Relaxed point defects in TaNb2C2 (R-3m)

Each is one defect in a periodic cell, named by the atoms that it adds and removes. Nearby atoms may have rearranged, and its site needn't be the most stable one. Unless it was free, the lattice is the bulk crystal's, which may come from another functional.

One interstitial H atom (C14HNb14Ta7), relaxed in r2SCAN with the lattice free:
36
Lattice="-7.875 -2.728 0 14.175 -2.728 0 23.625 -4.5466 7.5311" pbc="T T T"
C -0.017 -3.633 1.278
C 3.15 -3.638 1.285
C 6.312 -3.629 1.278
C 9.447 -3.639 1.285
C 12.599 -3.641 1.285
C 15.749 -3.639 1.29
C 4.726 -0.928 1.278
Nb 7.874 -4.552 2.505
Nb 11.026 -4.578 2.482
Nb 1.547 -4.536 2.482
Nb 4.748 -4.532 2.482
Nb 14.177 -4.547 2.505
Nb 17.321 -4.547 2.505
Nb 20.474 -4.549 2.51
H 11.024 -2.73 3.2
Nb 9.452 -5.457 4.985
Nb 12.598 -5.455 4.983
Nb 15.748 -5.461 4.985
Nb 18.897 -5.461 4.983
Nb 22.052 -5.459 4.983
Nb 28.347 -5.455 4.985
Nb 25.199 -5.458 5.056
C 14.174 -6.368 6.198
C 17.324 -6.359 6.213
C 20.474 -6.367 6.198
C 23.617 -6.371 6.213
C 26.781 -6.372 6.213
C 29.924 -6.367 6.195
C 33.074 -6.367 6.198
Ta 18.899 -7.274 7.515
Ta 22.05 -7.276 7.51
Ta 25.201 -7.278 7.515
Ta 28.348 -7.276 7.51
Ta 31.499 -7.278 7.51
Ta 34.649 -7.277 7.492
Ta 23.622 -4.55 7.515
